Relaxed structures: Fm-3m Mg2Ge(110) on R-3m RbLaO2(10-14)

3 cells of Mg2Ge(110) on 3 of RbLaO2(10-14), with [1-1-2] along [20-2-1]; the film is strained by +1.7% and +0.2% in the plane and −0.3% along its normal. The learned potential PET-MAD placed the film on the substrate, for up to three pairs of terminations. DFT then relaxed up to 6 Å on each side of the interface, with the rest of the substrate held and the rest of the film rigid, and the same atoms of each slab alone.

The interface (30 Ge, 21 La, 60 Mg, 42 O and 21 Rb atoms), relaxed in r2SCAN+rVV10:
174
Lattice="0 7.7844 0 -11.1671 0 0 0 0 53.76" pbc="T T F"
Rb -11.164 4.903 7.055
Rb -7.441 4.903 7.055
Rb -3.719 4.903 7.055
O -9.307 7.276 7.257
O -5.585 7.276 7.257
O -1.862 7.276 7.257
La -7.446 0.943 7.372
La -3.724 0.943 7.372
La -0.002 0.943 7.372
O -9.306 2.611 7.555
O -5.584 2.611 7.555
O -1.861 2.611 7.555
O -11.164 1.218 9.697
O -7.442 1.218 9.697
O -3.72 1.218 9.697
La -9.309 2.841 9.923
La -5.586 2.841 9.923
La -1.864 2.841 9.923
Rb -9.303 6.656 9.991
Rb -5.58 6.656 9.991
Rb -1.858 6.656 9.991
O -7.444 4.396 10.202
O -3.722 4.396 10.202
O 0 4.396 10.202
O -9.306 2.97 12.414
O -5.583 2.97 12.414
O -1.861 2.97 12.414
Rb -7.445 0.664 12.652
Rb -3.722 0.664 12.652
Rb 0 0.664 12.652
La -7.445 4.557 12.652
La -3.722 4.557 12.652
La 0 4.557 12.652
O -9.306 6.144 12.89
O -5.583 6.144 12.89
O -1.861 6.144 12.89
O -7.445 4.75 15.102
O -3.722 4.75 15.102
O 0 4.75 15.102
Rb -9.306 2.445 15.34
Rb -5.583 2.445 15.34
Rb -1.861 2.445 15.34
La -9.306 6.337 15.34
La -5.583 6.337 15.34
La -1.861 6.337 15.34
O -7.445 0.139 15.578
O -3.722 0.139 15.578
O 0 0.139 15.578
O -9.306 6.53 17.79
O -5.583 6.53 17.79
O -1.861 6.53 17.79
La -7.445 0.332 18.028
La -3.722 0.332 18.028
La 0 0.332 18.028
Rb -7.445 4.224 18.028
Rb -3.722 4.224 18.028
Rb 0 4.224 18.028
O -9.306 1.919 18.266
O -5.583 1.919 18.266
O -1.861 1.919 18.266
O -11.157 0.495 20.477
O -7.432 0.539 20.453
O -3.735 0.477 20.481
Rb -9.3 5.944 20.628
La -9.286 2.058 20.727
La -5.583 2.118 20.724
La -1.874 2.094 20.746
Rb -1.823 6 20.669
Rb -5.608 6.073 20.851
O -7.43 3.71 21.008
O -0.037 3.608 21.074
O -3.716 3.801 21.166
O -5.564 2.315 23.044
O -1.948 2.186 23.05
O -9.455 5.17 23.142
O -9.207 2.186 23.186
La -7.536 3.96 23.379
La -11.068 3.562 23.51
Rb -10.855 7.616 23.463
Rb -3.671 0.024 23.621
La -3.801 3.663 23.564
Rb -7.255 0.217 24.089
O -5.53 5.38 24.119
O -1.644 4.213 25.131
Mg -5.831 5.251 26.093
Mg -2.171 2.818 26.439
Ge -8.861 5.267 26.433
Mg -0.757 5.345 26.448
Ge -5.105 2.611 26.521
Ge -1.349 0.189 26.581
Mg -7.719 2.963 27
Mg -9.943 7.609 27.027
Mg -3.912 0.377 27.072
Mg -4.186 3.907 28.749
Mg -7.782 6.415 28.72
Ge -5.067 6.499 28.729
Ge -8.82 1.385 28.834
Ge -1.403 4.005 28.831
Mg -9.855 4.088 28.758
Mg -6.054 1.318 28.886
Mg -0.513 1.459 28.863
Mg -2.216 6.56 28.889
Mg -9.729 0.068 31.055
Mg -4.133 0.082 31.056
Ge -1.358 0.102 31.099
Mg -7.897 2.699 31.071
Ge -5.1 2.67 31.071
Mg -2.329 2.708 31.075
Ge -8.802 5.277 31.056
Mg -6.011 5.263 31.056
Mg -0.424 5.27 31.087
Ge -8.811 1.383 33.306
Mg -6.022 1.382 33.307
Mg -0.433 1.383 33.306
Mg -9.745 3.977 33.307
Mg -4.156 3.978 33.306
Ge -1.367 3.977 33.306
Mg -7.878 6.572 33.306
Ge -5.089 6.572 33.306
Mg -2.3 6.571 33.307
Mg -9.745 0.084 35.543
Mg -4.156 0.085 35.542
Ge -1.367 0.085 35.542
Mg -7.878 2.68 35.542
Ge -5.089 2.68 35.542
Mg -2.3 2.679 35.543
Ge -8.811 5.275 35.542
Mg -6.022 5.274 35.543
Mg -0.433 5.275 35.542
Ge -8.811 1.383 37.779
Mg -6.022 1.382 37.779
Mg -0.433 1.383 37.778
Mg -9.745 3.977 37.779
Mg -4.156 3.978 37.778
Ge -1.367 3.977 37.779
Mg -7.878 6.572 37.778
Ge -5.089 6.572 37.779
Mg -2.3 6.571 37.779
Mg -9.745 0.084 40.015
Mg -4.156 0.085 40.015
Ge -1.367 0.085 40.015
Mg -7.878 2.68 40.015
Ge -5.089 2.68 40.015
Mg -2.3 2.679 40.015
Ge -8.811 5.275 40.015
Mg -6.022 5.274 40.015
Mg -0.433 5.275 40.015
Ge -8.811 1.383 42.251
Mg -6.022 1.382 42.252
Mg -0.433 1.383 42.251
Mg -9.745 3.977 42.252
Mg -4.156 3.978 42.251
Ge -1.367 3.977 42.251
Mg -7.878 6.572 42.251
Ge -5.089 6.572 42.251
Mg -2.3 6.571 42.252
Mg -9.729 0.102 44.508
Mg -4.171 0.066 44.508
Ge -1.367 0.086 44.541
Mg -7.893 2.661 44.508
Ge -5.089 2.68 44.541
Mg -2.284 2.697 44.508
Ge -8.812 5.275 44.541
Mg -6.006 5.292 44.508
Mg -0.449 5.256 44.508
Mg -6.11 1.277 46.648
Mg -0.344 1.49 46.642
Mg -9.832 3.872 46.648
Mg -4.066 4.085 46.642
Mg -2.387 6.466 46.648
Mg -7.789 6.68 46.642
Ge -8.809 1.382 46.739
Ge -1.365 3.977 46.739
Ge -5.087 6.572 46.739

The strained slab of Fm-3m Mg2Ge(110) alone (30 Ge and 60 Mg atoms), relaxed in r2SCAN+rVV10:
90
Lattice="0 7.7844 0 -11.1671 0 0 0 0 33.6" pbc="T T F"
Ge -1.365 0.083 6.696
Ge -5.088 2.678 6.696
Ge -8.81 5.273 6.696
Mg -4.069 0.188 6.819
Mg -2.384 2.573 6.818
Mg -7.791 2.783 6.819
Mg -6.107 5.168 6.818
Mg -0.346 5.377 6.819
Mg -9.829 7.763 6.818
Ge -8.81 1.38 8.921
Ge -1.365 3.975 8.921
Ge -5.088 6.57 8.921
Mg -6.004 1.401 8.957
Mg -0.449 1.359 8.957
Mg -9.727 3.996 8.957
Mg -4.172 3.954 8.957
Mg -7.894 6.549 8.957
Mg -2.282 6.591 8.957
Mg -9.754 0.076 11.198
Mg -4.146 0.089 11.199
Ge -1.367 0.082 11.221
Mg -7.868 2.684 11.199
Ge -5.089 2.677 11.221
Mg -2.309 2.671 11.198
Ge -8.812 5.272 11.221
Mg -6.032 5.266 11.198
Mg -0.424 5.279 11.199
Ge -8.812 1.38 13.436
Mg -6.024 1.379 13.437
Mg -0.435 1.38 13.436
Mg -9.746 3.974 13.437
Mg -4.157 3.975 13.436
Ge -1.368 3.975 13.436
Mg -7.879 6.569 13.436
Ge -5.09 6.569 13.436
Mg -2.301 6.569 13.437
Mg -9.746 0.082 15.673
Mg -4.157 0.083 15.672
Ge -1.368 0.083 15.672
Mg -7.879 2.677 15.672
Ge -5.09 2.677 15.672
Mg -2.301 2.676 15.673
Ge -8.812 5.272 15.672
Mg -6.024 5.271 15.673
Mg -0.435 5.272 15.672
Ge -8.812 1.38 17.908
Mg -6.024 1.379 17.909
Mg -0.435 1.38 17.908
Mg -9.746 3.974 17.909
Mg -4.157 3.975 17.908
Ge -1.368 3.975 17.908
Mg -7.879 6.569 17.908
Ge -5.09 6.569 17.908
Mg -2.301 6.569 17.909
Mg -9.746 0.082 20.145
Mg -4.157 0.083 20.145
Ge -1.368 0.083 20.145
Mg -7.879 2.677 20.145
Ge -5.09 2.677 20.145
Mg -2.301 2.676 20.145
Ge -8.812 5.272 20.145
Mg -6.024 5.271 20.145
Mg -0.435 5.272 20.145
Ge -8.812 1.38 22.381
Mg -6.024 1.379 22.381
Mg -0.435 1.38 22.381
Mg -9.746 3.974 22.381
Mg -4.157 3.975 22.381
Ge -1.368 3.975 22.381
Mg -7.879 6.569 22.381
Ge -5.09 6.569 22.381
Mg -2.301 6.569 22.381
Mg -9.73 0.099 24.638
Mg -4.172 0.064 24.638
Mg -7.895 2.658 24.638
Mg -2.285 2.694 24.638
Mg -6.007 5.289 24.638
Mg -0.45 5.253 24.638
Ge -1.368 0.083 24.671
Ge -5.09 2.678 24.671
Ge -8.813 5.273 24.671
Mg -6.111 1.274 26.777
Mg -0.345 1.487 26.772
Mg -9.833 3.869 26.777
Mg -4.067 4.082 26.772
Mg -2.389 6.464 26.777
Mg -7.79 6.677 26.772
Ge -8.81 1.379 26.869
Ge -1.366 3.974 26.869
Ge -5.088 6.569 26.869
